Relaxed structures from a DFT study of an adlayer of CoCp on Co/Si-terminated CoSi2(110)

They can include metastable forms and reference structures, such as a clean host or a free molecule. Learned potentials proposed many of the starting structures, and made any amorphous part.

A slab (C15Co33H15Si60), relaxed in rev-vdW-DF2 with the first 54 atoms held:
123
Lattice="11.3475 0 0 -3.7825 10.6985 0 0 0 27.5" pbc="T T F"
Co 0 0 6
Si 6.935 0.446 6
Si 9.456 1.337 6
Co 5.043 1.783 6
Si 0.63 2.229 6
Si 3.152 3.12 6
Co -1.261 3.566 6
Si 5.674 4.012 6
Si 8.195 4.904 6
Co 3.783 5.349 6
Si -0.63 5.795 6
Si 1.891 6.687 6
Co -2.522 7.132 6
Si 4.413 7.578 6
Si 6.935 8.47 6
Co 2.522 8.915 6
Si -1.891 9.361 6
Si 0.63 10.253 6
Si 1.261 0.446 7.891
Co 8.195 0.892 7.891
Si 3.783 1.337 7.891
Si 6.304 2.229 7.891
Co 1.891 2.675 7.891
Si 8.826 3.12 7.891
Si 0 4.012 7.891
Co 6.935 4.458 7.891
Si 2.522 4.904 7.891
Si 5.043 5.795 7.891
Co 0.63 6.241 7.891
Si 7.565 6.687 7.891
Si -1.261 7.578 7.891
Co 5.674 8.024 7.891
Si 1.261 8.47 7.891
Si 3.782 9.361 7.891
Co -0.63 9.807 7.891
Si 6.304 10.253 7.891
Co 0 0 9.783
Si 6.935 0.446 9.783
Si 9.456 1.337 9.783
Co 5.043 1.783 9.783
Si 0.63 2.229 9.783
Si 3.152 3.12 9.783
Co -1.261 3.566 9.783
Si 5.674 4.012 9.783
Si 8.195 4.904 9.783
Co 3.783 5.349 9.783
Si -0.63 5.795 9.783
Si 1.891 6.687 9.783
Co -2.522 7.132 9.783
Si 4.413 7.578 9.783
Si 6.935 8.47 9.783
Co 2.522 8.915 9.783
Si -1.891 9.361 9.783
Si 0.63 10.253 9.783
Si 1.289 0.423 11.633
Si 2.52 4.909 11.597
Si 5.022 5.775 11.613
Co -0.608 9.787 11.647
Si 6.237 10.258 11.581
Co 8.156 0.913 11.661
Si 3.785 1.327 11.698
Si 6.295 2.252 11.656
Si 8.861 3.11 11.69
Si -0.044 3.986 11.662
Co 6.941 4.502 11.714
Co 0.6 6.215 11.652
Si 7.649 6.706 11.71
Si -1.308 7.581 11.72
Si 1.263 8.473 11.656
Si 3.776 9.367 11.666
Co 1.885 2.709 11.835
Co 5.738 7.984 11.811
Co 7.478 10.595 13.352
Co 5.134 1.665 13.511
Si 0.567 2.007 13.513
Si 5.539 3.873 13.496
Si 8.312 4.75 13.51
Co 3.754 5.336 13.453
Si -0.734 5.86 13.46
Si 1.931 6.851 13.48
Si 4.261 7.567 13.455
Co 2.493 8.987 13.53
Si -1.93 9.329 13.519
Si 9.472 1.327 13.57
Si 7.183 0.47 13.696
Si 3.239 2.995 13.688
Co -1.123 3.547 13.679
Co 1.223 4.765 13.673
Co 6.316 6.073 13.723
Si 0.399 10.165 13.698
Co 8.773 7.051 13.786
Si 6.931 8.498 13.763
Co 1.899 10.681 15.256
C 1.026 2.142 15.354
C 2.373 2.876 15.46
C -0.117 3.166 15.549
C 1.968 4.327 15.558
C 0.559 4.458 15.655
C 6.985 5.802 15.744
C 6.066 6.88 15.698
C 6.815 8.178 15.692
C 8.35 6.361 15.818
C 8.261 7.766 15.803
H 0.942 1.212 15.93
H 2.658 5.082 15.944
H 5.031 6.808 16.03
H 6.744 4.796 16.087
H 0.073 5.338 16.083
H -2.304 8.441 16.145
H 9.198 5.788 16.186
H 3.03 2.53 16.273
H -0.921 2.931 16.256
H 6.453 8.993 16.331
H 3.653 9.127 16.847
C 6.779 0.58 16.91
H 7.721 1.121 16.875
C 5.474 1.165 16.943
H 1.003 8.565 16.904
C 1.449 9.557 16.927
C 2.845 9.852 16.896
C 4.517 0.103 16.957
H 3.434 0.213 16.969
H 5.255 2.23 16.953

A slab (C15Co33H15Si60), relaxed in rev-vdW-DF2 with the first 54 atoms held:
123
Lattice="11.3475 0 0 -3.7825 10.6985 0 0 0 27.5" pbc="T T F"
Co 0 0 6
Si 6.935 0.446 6
Si 9.456 1.337 6
Co 5.043 1.783 6
Si 0.63 2.229 6
Si 3.152 3.12 6
Co -1.261 3.566 6
Si 5.674 4.012 6
Si 8.195 4.904 6
Co 3.783 5.349 6
Si -0.63 5.795 6
Si 1.891 6.687 6
Co -2.522 7.132 6
Si 4.413 7.578 6
Si 6.935 8.47 6
Co 2.522 8.915 6
Si -1.891 9.361 6
Si 0.63 10.253 6
Si 1.261 0.446 7.891
Co 8.195 0.892 7.891
Si 3.783 1.337 7.891
Si 6.304 2.229 7.891
Co 1.891 2.675 7.891
Si 8.826 3.12 7.891
Si 0 4.012 7.891
Co 6.935 4.458 7.891
Si 2.522 4.904 7.891
Si 5.043 5.795 7.891
Co 0.63 6.241 7.891
Si 7.565 6.687 7.891
Si -1.261 7.578 7.891
Co 5.674 8.024 7.891
Si 1.261 8.47 7.891
Si 3.782 9.361 7.891
Co -0.63 9.807 7.891
Si 6.304 10.253 7.891
Co 0 0 9.783
Si 6.935 0.446 9.783
Si 9.456 1.337 9.783
Co 5.043 1.783 9.783
Si 0.63 2.229 9.783
Si 3.152 3.12 9.783
Co -1.261 3.566 9.783
Si 5.674 4.012 9.783
Si 8.195 4.904 9.783
Co 3.783 5.349 9.783
Si -0.63 5.795 9.783
Si 1.891 6.687 9.783
Co -2.522 7.132 9.783
Si 4.413 7.578 9.783
Si 6.935 8.47 9.783
Co 2.522 8.915 9.783
Si -1.891 9.361 9.783
Si 0.63 10.253 9.783
Si 1.287 0.459 11.622
Co 1.898 2.675 11.605
Si 2.492 4.914 11.643
Si 5.016 5.787 11.638
Co 0.576 6.264 11.633
Co 8.145 0.895 11.665
Si 3.803 1.321 11.664
Si 6.285 2.253 11.674
Si 8.862 3.108 11.685
Si 0.005 4.008 11.661
Co 6.962 4.52 11.709
Si 7.646 6.742 11.721
Si -1.302 7.597 11.747
Si 1.258 8.466 11.685
Si 3.77 9.346 11.688
Co -0.622 9.8 11.657
Si 6.306 10.321 11.697
Co 5.752 8.033 11.838
Si 3.21 3.098 13.446
Si 4.251 7.526 13.448
Co 0.056 0.324 13.509
Co 5.046 1.735 13.542
Si 5.606 3.906 13.518
Si 8.374 4.848 13.48
Co 3.753 5.303 13.511
Si 1.859 6.612 13.518
Si 7.051 0.438 13.607
Si 9.368 1.362 13.565
Co -1.137 3.502 13.607
Si -0.587 5.788 13.576
Si 7.022 8.771 13.639
Co 2.473 8.88 13.555
Si -1.916 9.478 13.554
Si 0.901 2.506 13.697
Co 6.344 6.09 13.716
Co 8.816 7.153 13.734
Si 0.442 10.173 13.668
Co 1.047 4.835 14.957
Co 5.661 0.001 15.253
C 6.846 8.338 15.539
C 6.07 7.049 15.59
C 6.964 5.952 15.704
C 8.287 7.892 15.705
C 8.341 6.488 15.759
H 5.048 7.019 15.967
H 6.706 4.984 16.136
H 9.175 5.905 16.144
H -2.283 8.556 16.081
H 6.497 9.144 16.2
H 3.449 4.244 16.488
H 2.442 6.756 16.519
C 2.398 4.508 16.568
C 1.865 5.836 16.577
H 1.378 2.513 16.673
C 1.305 3.598 16.661
C 0.094 4.357 16.749
C 0.442 5.745 16.704
C 5.372 1.285 16.849
H 7.62 1.346 16.8
H 5.098 2.334 16.777
H -0.907 3.941 16.842
H -0.24 6.59 16.772
H 3.378 0.245 16.909
C 4.464 0.182 16.927
C 6.704 0.763 16.871
H 3.682 9.348 16.978
C 1.454 9.675 16.994
C 2.838 10.033 16.956
H 1.052 8.667 17.052

A slab (C15Co33H15Si60), relaxed in rev-vdW-DF2 with the first 54 atoms held:
123
Lattice="11.3475 0 0 -3.7825 10.6985 0 0 0 27.5" pbc="T T F"
Co 0 0 6
Si 6.935 0.446 6
Si 9.456 1.337 6
Co 5.043 1.783 6
Si 0.63 2.229 6
Si 3.152 3.12 6
Co -1.261 3.566 6
Si 5.674 4.012 6
Si 8.195 4.904 6
Co 3.783 5.349 6
Si -0.63 5.795 6
Si 1.891 6.687 6
Co -2.522 7.132 6
Si 4.413 7.578 6
Si 6.935 8.47 6
Co 2.522 8.915 6
Si -1.891 9.361 6
Si 0.63 10.253 6
Si 1.261 0.446 7.891
Co 8.195 0.892 7.891
Si 3.783 1.337 7.891
Si 6.304 2.229 7.891
Co 1.891 2.675 7.891
Si 8.826 3.12 7.891
Si 0 4.012 7.891
Co 6.935 4.458 7.891
Si 2.522 4.904 7.891
Si 5.043 5.795 7.891
Co 0.63 6.241 7.891
Si 7.565 6.687 7.891
Si -1.261 7.578 7.891
Co 5.674 8.024 7.891
Si 1.261 8.47 7.891
Si 3.782 9.361 7.891
Co -0.63 9.807 7.891
Si 6.304 10.253 7.891
Co 0 0 9.783
Si 6.935 0.446 9.783
Si 9.456 1.337 9.783
Co 5.043 1.783 9.783
Si 0.63 2.229 9.783
Si 3.152 3.12 9.783
Co -1.261 3.566 9.783
Si 5.674 4.012 9.783
Si 8.195 4.904 9.783
Co 3.783 5.349 9.783
Si -0.63 5.795 9.783
Si 1.891 6.687 9.783
Co -2.522 7.132 9.783
Si 4.413 7.578 9.783
Si 6.935 8.47 9.783
Co 2.522 8.915 9.783
Si -1.891 9.361 9.783
Si 0.63 10.253 9.783
Si 1.187 0.446 11.649
Si 3.801 1.341 11.608
Co 0.645 6.228 11.597
Si 7.612 6.673 11.611
Si 3.82 9.367 11.615
Co 8.205 0.915 11.667
Si 6.277 2.19 11.713
Co 1.888 2.671 11.713
Si 8.834 3.144 11.667
Si -0.015 4.019 11.675
Si 2.542 4.926 11.713
Si 4.972 5.756 11.693
Si -1.243 7.584 11.682
Co 5.728 7.966 11.689
Si 1.271 8.434 11.653
Si 6.319 10.248 11.683
Co 6.855 4.452 11.828
Co -0.67 9.84 11.811
Si 3.264 3.208 13.416
Si 6.926 0.388 13.526
Si 8.304 4.923 13.455
Si -0.589 5.846 13.512
Si 1.868 6.646 13.517
Co 8.806 7.084 13.495
Si 4.37 7.598 13.46
Si 7.064 8.585 13.514
Co 2.627 8.844 13.462
Si 0.808 10.111 13.452
Co 0.001 0.058 13.568
Co 2.419 1.073 13.641
Si 9.355 1.261 13.55
Co 4.944 1.617 13.587
Co -1.263 3.645 13.553
Si 0.56 2.311 13.673
Si 5.673 3.793 13.714
Co 6.292 6.388 13.712
Si -1.861 9.279 13.699
Co 3.824 5.348 13.753
Co 10.388 1.99 15.308
C 0.496 9.845 15.319
C 4.508 0.664 15.5
C -1.003 9.555 15.461
C 2.174 0.224 15.562
C 3.169 1.229 15.621
C 5.766 4.264 15.621
C 6.529 5.56 15.644
C 4.318 4.699 15.73
C 4.245 6.106 15.743
C 5.621 6.65 15.692
H 1.158 0.375 15.919
H 1.173 9.179 15.863
H 7.549 5.624 16.024
H 2.984 2.21 16.054
H 3.395 6.68 16.111
H 5.867 7.641 16.077
H 5.304 1.01 16.17
H 3.544 4.066 16.157
H 6.09 3.478 16.318
H -1.287 8.845 16.253
H 8.19 3.332 16.449
H 8.324 0.641 16.732
C 9.077 2.762 16.703
H -0.681 4.347 16.844
C 9.149 1.341 16.852
C -0.96 3.298 16.905
C 10.502 0.999 17.156
C -0.08 2.205 17.197
H 7.092 10.691 17.334
H 0.981 2.284 17.423

A slab (C20Co34H20Si60), relaxed in rev-vdW-DF2 with the first 54 atoms held:
134
Lattice="11.3475 0 0 -3.7825 10.6985 0 0 0 27.5" pbc="T T F"
Co 0 0 6
Si 6.935 0.446 6
Si 9.456 1.337 6
Co 5.043 1.783 6
Si 0.63 2.229 6
Si 3.152 3.12 6
Co -1.261 3.566 6
Si 5.674 4.012 6
Si 8.195 4.904 6
Co 3.783 5.349 6
Si -0.63 5.795 6
Si 1.891 6.687 6
Co -2.522 7.132 6
Si 4.413 7.578 6
Si 6.935 8.47 6
Co 2.522 8.915 6
Si -1.891 9.361 6
Si 0.63 10.253 6
Si 1.261 0.446 7.891
Co 8.195 0.892 7.891
Si 3.783 1.337 7.891
Si 6.304 2.229 7.891
Co 1.891 2.675 7.891
Si 8.826 3.12 7.891
Si 0 4.012 7.891
Co 6.935 4.458 7.891
Si 2.522 4.904 7.891
Si 5.043 5.795 7.891
Co 0.63 6.241 7.891
Si 7.565 6.687 7.891
Si -1.261 7.578 7.891
Co 5.674 8.024 7.891
Si 1.261 8.47 7.891
Si 3.782 9.361 7.891
Co -0.63 9.807 7.891
Si 6.304 10.253 7.891
Co 0 0 9.783
Si 6.935 0.446 9.783
Si 9.456 1.337 9.783
Co 5.043 1.783 9.783
Si 0.63 2.229 9.783
Si 3.152 3.12 9.783
Co -1.261 3.566 9.783
Si 5.674 4.012 9.783
Si 8.195 4.904 9.783
Co 3.783 5.349 9.783
Si -0.63 5.795 9.783
Si 1.891 6.687 9.783
Co -2.522 7.132 9.783
Si 4.413 7.578 9.783
Si 6.935 8.47 9.783
Co 2.522 8.915 9.783
Si -1.891 9.361 9.783
Si 0.63 10.253 9.783
Si 1.274 0.396 11.618
Si 3.781 1.403 11.639
Si 6.326 2.266 11.59
Co 1.818 2.646 11.637
Si 8.858 3.107 11.631
Si 2.511 4.824 11.647
Si 5.057 5.745 11.617
Si 7.564 6.753 11.639
Si -1.239 7.615 11.59
Co 5.601 7.995 11.637
Si 1.293 8.456 11.631
Si 6.294 10.174 11.647
Co 7.005 4.483 11.694
Co -0.56 9.832 11.694
Si -0.028 4.002 11.753
Si 3.755 9.351 11.752
Co 8.184 0.91 11.889
Co 0.619 6.259 11.889
Si 8.352 5.176 13.43
Si 0.787 10.525 13.43
Si 0.591 2.059 13.512
Co 5.149 2.056 13.466
Co 3.886 5.028 13.466
Co -2.416 7.405 13.466
Si 4.374 7.407 13.512
Co 7.669 10.378 13.466
Si 9.677 1.076 13.569
Si 3.015 2.826 13.61
Co 9.979 3.385 13.599
Si 2.113 6.425 13.568
Si 6.798 8.177 13.61
Co 2.414 8.733 13.598
Si 6.912 0.326 13.692
Co 7.472 3.022 13.724
Si -0.652 5.676 13.693
Co -0.093 8.371 13.724
Si 5.97 4.609 13.865
Si -1.596 9.958 13.865
Co 1.99 1.249 15.121
Co 5.774 6.599 15.121
C 9.12 0.92 15.39
C 1.557 6.269 15.39
C 7.598 0.74 15.471
C 9.419 2.416 15.51
C 0.034 6.09 15.471
C 1.856 7.765 15.509
C 7.062 2.155 15.555
C -0.501 7.505 15.555
C 8.143 3.082 15.659
C 0.58 8.431 15.658
H 9.715 0.242 16.01
H 6.076 2.35 15.986
H 2.151 5.591 16.01
H -1.487 7.7 15.987
H 10.293 2.755 16.072
H 8.065 4.074 16.1
H 2.731 8.104 16.072
H 0.503 9.424 16.099
H 7.255 0.074 16.283
H -0.308 5.424 16.283
H 3.496 3.298 16.446
H 7.292 8.639 16.444
C 2.877 2.418 16.616
C 6.667 7.764 16.616
H 4.382 0.761 16.692
C 3.343 1.078 16.749
H 8.161 6.098 16.697
C 1.454 2.417 16.789
H 0.822 3.301 16.769
C 7.124 6.421 16.751
C 5.244 7.773 16.786
H 4.617 8.661 16.763
C 2.204 0.242 16.968
C 1.04 1.074 17.011
C 5.979 5.593 16.97
C 4.821 6.433 17.01
H 5.986 4.518 17.133
H -1.564 9.865 17.13
H 0.024 0.735 17.191
H 3.802 6.101 17.189

A slab (C20Co34H20Si60), relaxed in rev-vdW-DF2 with the first 54 atoms held:
134
Lattice="11.3475 0 0 -3.7825 10.6985 0 0 0 27.5" pbc="T T F"
Co 0 0 6
Si 6.935 0.446 6
Si 9.456 1.337 6
Co 5.043 1.783 6
Si 0.63 2.229 6
Si 3.152 3.12 6
Co -1.261 3.566 6
Si 5.674 4.012 6
Si 8.195 4.904 6
Co 3.783 5.349 6
Si -0.63 5.795 6
Si 1.891 6.687 6
Co -2.522 7.132 6
Si 4.413 7.578 6
Si 6.935 8.47 6
Co 2.522 8.915 6
Si -1.891 9.361 6
Si 0.63 10.253 6
Si 1.261 0.446 7.891
Co 8.195 0.892 7.891
Si 3.783 1.337 7.891
Si 6.304 2.229 7.891
Co 1.891 2.675 7.891
Si 8.826 3.12 7.891
Si 0 4.012 7.891
Co 6.935 4.458 7.891
Si 2.522 4.904 7.891
Si 5.043 5.795 7.891
Co 0.63 6.241 7.891
Si 7.565 6.687 7.891
Si -1.261 7.578 7.891
Co 5.674 8.024 7.891
Si 1.261 8.47 7.891
Si 3.782 9.361 7.891
Co -0.63 9.807 7.891
Si 6.304 10.253 7.891
Co 0 0 9.783
Si 6.935 0.446 9.783
Si 9.456 1.337 9.783
Co 5.043 1.783 9.783
Si 0.63 2.229 9.783
Si 3.152 3.12 9.783
Co -1.261 3.566 9.783
Si 5.674 4.012 9.783
Si 8.195 4.904 9.783
Co 3.783 5.349 9.783
Si -0.63 5.795 9.783
Si 1.891 6.687 9.783
Co -2.522 7.132 9.783
Si 4.413 7.578 9.783
Si 6.935 8.47 9.783
Co 2.522 8.915 9.783
Si -1.891 9.361 9.783
Si 0.63 10.253 9.783
Si 3.786 1.386 11.622
Si -0.005 4.015 11.581
Co 6.991 4.493 11.637
Si 2.496 4.869 11.595
Si 7.563 6.731 11.614
Si -1.249 7.658 11.649
Si 3.779 9.367 11.582
Co -0.575 9.848 11.64
Si 6.289 10.211 11.614
Si 1.25 0.372 11.654
Si 6.322 2.297 11.662
Co 1.836 2.655 11.737
Si 8.826 3.146 11.695
Si 5.034 5.713 11.65
Co 5.62 7.995 11.738
Si 1.257 8.482 11.696
Co 8.205 0.853 11.871
Co 0.621 6.197 11.879
Si 0.485 1.921 13.443
Si 4.25 7.243 13.442
Co 4.957 2.123 13.476
Co -1.141 3.74 13.472
Co 3.638 4.996 13.509
Si 8.277 5.099 13.473
Co -2.63 7.519 13.458
Co 2.63 9.037 13.46
Si 0.728 10.424 13.478
Si 6.741 0.723 13.635
Si 9.497 1.538 13.565
Si 5.828 4.298 13.634
Si -0.858 6.129 13.626
Si 1.922 6.828 13.592
Si -1.742 9.682 13.646
Co 7.406 10.383 13.554
Si 2.855 2.452 13.9
Co 1.297 4.063 13.873
Si 6.608 7.753 13.908
Co 5.064 9.387 13.859
Co 3.169 0.474 15.143
Co 6.923 5.781 15.15
C 7.527 0.687 15.403
C 9.01 1.106 15.363
C -0.106 6.066 15.396
C 1.392 6.431 15.396
C 6.01 10.496 15.445
C -0.121 4.545 15.48
C 2.118 5.1 15.534
C 3.788 9.872 15.532
H -1.036 4.007 15.774
C 1.177 4.063 15.839
C 5.114 9.436 15.825
H 7.061 10.491 15.776
H 3.159 5.061 15.875
H 2.903 9.307 15.853
H 9.294 1.838 16.139
H 6.95 1.207 16.181
H -0.684 6.588 16.173
H 1.677 7.171 16.164
H 1.391 3.121 16.337
H 5.389 8.517 16.337
H 5.198 3.902 16.443
H 7.855 3.457 16.516
H -2.169 9.18 16.467
C 5.958 4.66 16.628
H 0.519 8.966 16.561
C -1.475 10.002 16.637
C 7.373 4.419 16.671
C -0.045 9.886 16.692
C 1.963 0.666 16.877
H 0.954 1.069 16.925
C 5.734 6.04 16.894
H 4.763 6.528 16.948
C 4.271 0.479 16.96
C 8.019 5.654 16.963
H 5.32 0.729 17.075
C 3.181 1.395 17.054
H 9.086 5.806 17.081
C 7.013 6.658 17.081
H 3.271 2.457 17.271
H 7.196 7.705 17.315

A slab (C20Co34H20Si60), relaxed in rev-vdW-DF2 with the first 54 atoms held:
134
Lattice="11.3475 0 0 -3.7825 10.6985 0 0 0 27.5" pbc="T T F"
Co 0 0 6
Si 6.935 0.446 6
Si 9.456 1.337 6
Co 5.043 1.783 6
Si 0.63 2.229 6
Si 3.152 3.12 6
Co -1.261 3.566 6
Si 5.674 4.012 6
Si 8.195 4.904 6
Co 3.783 5.349 6
Si -0.63 5.795 6
Si 1.891 6.687 6
Co -2.522 7.132 6
Si 4.413 7.578 6
Si 6.935 8.47 6
Co 2.522 8.915 6
Si -1.891 9.361 6
Si 0.63 10.253 6
Si 1.261 0.446 7.891
Co 8.195 0.892 7.891
Si 3.783 1.337 7.891
Si 6.304 2.229 7.891
Co 1.891 2.675 7.891
Si 8.826 3.12 7.891
Si 0 4.012 7.891
Co 6.935 4.458 7.891
Si 2.522 4.904 7.891
Si 5.043 5.795 7.891
Co 0.63 6.241 7.891
Si 7.565 6.687 7.891
Si -1.261 7.578 7.891
Co 5.674 8.024 7.891
Si 1.261 8.47 7.891
Si 3.782 9.361 7.891
Co -0.63 9.807 7.891
Si 6.304 10.253 7.891
Co 0 0 9.783
Si 6.935 0.446 9.783
Si 9.456 1.337 9.783
Co 5.043 1.783 9.783
Si 0.63 2.229 9.783
Si 3.152 3.12 9.783
Co -1.261 3.566 9.783
Si 5.674 4.012 9.783
Si 8.195 4.904 9.783
Co 3.783 5.349 9.783
Si -0.63 5.795 9.783
Si 1.891 6.687 9.783
Co -2.522 7.132 9.783
Si 4.413 7.578 9.783
Si 6.935 8.47 9.783
Co 2.522 8.915 9.783
Si -1.891 9.361 9.783
Si 0.63 10.253 9.783
Si 6.336 2.227 11.538
Si -1.229 7.576 11.537
Co 1.927 2.717 11.64
Si 2.547 4.954 11.632
Co 5.71 8.066 11.64
Si 6.33 10.303 11.632
Si 1.268 0.509 11.688
Co 8.181 0.87 11.7
Si 3.753 1.361 11.654
Si 8.834 3.092 11.666
Si -0.008 3.962 11.664
Si 5.051 5.858 11.688
Co 0.616 6.219 11.7
Si 7.535 6.71 11.654
Si 1.269 8.441 11.666
Si 3.775 9.311 11.664
Co 6.925 4.412 11.894
Co -0.64 9.762 11.894
Si 6.78 0.233 13.411
Co 5.145 1.96 13.374
Si -0.785 5.582 13.411
Co -2.42 7.309 13.374
Co -0.075 0.336 13.516
Si 3.25 3.304 13.469
Si 8.22 5.154 13.54
Co 3.708 5.685 13.516
Si 7.032 8.653 13.469
Si 0.655 10.504 13.54
Si 0.745 2.542 13.637
Si 4.527 7.891 13.637
Co 7.598 2.308 13.746
Co 9.908 3.408 13.674
Si 5.501 4.284 13.723
Co 0.033 7.657 13.745
Co 2.343 8.757 13.674
Si -2.064 9.633 13.722
Si 9.154 0.699 13.865
Si 1.589 6.048 13.865
Co 1.891 4.05 15.112
Co 5.674 9.399 15.112
C 7.783 4.908 15.364
C 0.218 10.258 15.365
C 6.667 2.79 15.55
C 8.816 3.772 15.471
C 6.384 4.277 15.469
C -0.898 8.139 15.549
C 1.252 9.122 15.471
C -1.181 9.626 15.469
C 8.063 2.55 15.7
C 0.498 7.9 15.699
H 5.91 2.098 15.934
H -1.654 7.447 15.933
H 4.185 0.41 16.035
H 9.731 3.96 16.048
H 7.968 5.759 16.034
H 2.166 9.31 16.049
H 8.497 1.69 16.209
H 0.933 7.04 16.208
H 5.783 4.676 16.302
H -1.782 10.025 16.302
H 2.402 1.59 16.446
H 6.185 6.938 16.445
H -0.09 2.589 16.567
C 2.151 2.633 16.615
H 3.693 7.937 16.565
C 5.934 7.981 16.614
C 0.823 3.168 16.683
C 4.605 8.516 16.683
H 4.148 3.627 16.838
C 3.066 3.706 16.825
H 7.93 8.975 16.838
C 6.848 9.054 16.825
C 0.917 4.564 16.933
C 4.699 9.912 16.933
C 2.309 4.901 17.007
C 6.091 10.248 17.007
H 0.079 5.247 17.058
H 3.861 10.595 17.058
H 10.291 0.537 17.194
H 2.726 5.888 17.194

A slab (C20Co34H20Si60), relaxed in rev-vdW-DF2 with the first 54 atoms held:
134
Lattice="11.3475 0 0 -3.7825 10.6985 0 0 0 27.5" pbc="T T F"
Co 0 0 6
Si 6.935 0.446 6
Si 9.456 1.337 6
Co 5.043 1.783 6
Si 0.63 2.229 6
Si 3.152 3.12 6
Co -1.261 3.566 6
Si 5.674 4.012 6
Si 8.195 4.904 6
Co 3.783 5.349 6
Si -0.63 5.795 6
Si 1.891 6.687 6
Co -2.522 7.132 6
Si 4.413 7.578 6
Si 6.935 8.47 6
Co 2.522 8.915 6
Si -1.891 9.361 6
Si 0.63 10.253 6
Si 1.261 0.446 7.891
Co 8.195 0.892 7.891
Si 3.783 1.337 7.891
Si 6.304 2.229 7.891
Co 1.891 2.675 7.891
Si 8.826 3.12 7.891
Si 0 4.012 7.891
Co 6.935 4.458 7.891
Si 2.522 4.904 7.891
Si 5.043 5.795 7.891
Co 0.63 6.241 7.891
Si 7.565 6.687 7.891
Si -1.261 7.578 7.891
Co 5.674 8.024 7.891
Si 1.261 8.47 7.891
Si 3.782 9.361 7.891
Co -0.63 9.807 7.891
Si 6.304 10.253 7.891
Co 0 0 9.783
Si 6.935 0.446 9.783
Si 9.456 1.337 9.783
Co 5.043 1.783 9.783
Si 0.63 2.229 9.783
Si 3.152 3.12 9.783
Co -1.261 3.566 9.783
Si 5.674 4.012 9.783
Si 8.195 4.904 9.783
Co 3.783 5.349 9.783
Si -0.63 5.795 9.783
Si 1.891 6.687 9.783
Co -2.522 7.132 9.783
Si 4.413 7.578 9.783
Si 6.935 8.47 9.783
Co 2.522 8.915 9.783
Si -1.891 9.361 9.783
Si 0.63 10.253 9.783
Si 0.051 4.029 11.516
Si 3.833 9.378 11.517
Si 3.777 1.319 11.629
Co 6.923 4.44 11.643
Si 7.56 6.668 11.63
Co -0.642 9.789 11.644
Si 1.255 0.425 11.706
Si 6.289 2.217 11.731
Co 1.904 2.708 11.666
Si 8.808 3.134 11.655
Si 2.598 4.927 11.698
Si 5.038 5.775 11.706
Si -1.276 7.566 11.732
Co 5.686 8.057 11.666
Si 1.243 8.483 11.655
Si 6.381 10.276 11.698
Co 8.22 0.864 11.868
Co 0.654 6.213 11.868
Co -1.086 3.704 13.356
Co 2.697 9.053 13.356
Si 9.552 1.589 13.521
Si 0.665 2.099 13.518
Si 3.206 3.05 13.524
Si 8.301 4.889 13.476
Si 1.986 6.938 13.521
Si 4.448 7.448 13.518
Si 6.988 8.4 13.523
Si 0.737 10.238 13.477
Co 4.921 1.786 13.558
Si 5.668 4.034 13.558
Co 8.703 7.136 13.558
Si -1.896 9.384 13.56
Si 6.867 0.609 13.736
Co 1.343 4.216 13.711
Si -0.699 5.958 13.736
Co 5.125 9.565 13.711
Co 11.265 0.029 13.779
Co 3.7 5.379 13.78
Co 2.98 0.124 15.013
Co 6.761 5.47 15.012
C 9.069 1.493 15.357
C 1.502 6.843 15.357
C 7.731 0.751 15.499
C 0.164 6.101 15.499
C 10.217 0.478 15.562
C 0.576 4.648 15.584
C 2.65 5.829 15.563
C 4.36 9.996 15.584
C 1.991 4.529 15.675
C 5.775 9.876 15.674
H 9.159 2.423 15.932
H 1.592 7.774 15.931
H -0.102 3.892 15.99
H 3.681 9.241 15.99
H 2.494 3.669 16.119
H 6.278 9.017 16.118
H 10.99 0.738 16.292
H 7.094 1.09 16.334
H 3.424 6.09 16.292
H -0.474 6.44 16.333
H 9.084 4.962 16.544
H 1.524 10.336 16.548
H 7.043 3.172 16.614
C 8.025 5.198 16.614
H -0.502 8.531 16.62
C 0.464 10.564 16.616
C 3.675 1.176 16.712
H 4.235 2.109 16.714
C 6.951 4.254 16.651
C 7.465 6.513 16.713
H 8.031 7.441 16.716
C -0.603 9.612 16.655
C 2.258 1.033 16.802
H 4.736 4.553 16.824
C 5.73 4.989 16.764
C 6.046 6.38 16.803
H -2.82 9.895 16.824
C -1.83 10.337 16.764
H 1.535 1.841 16.889
H 5.329 7.193 16.894
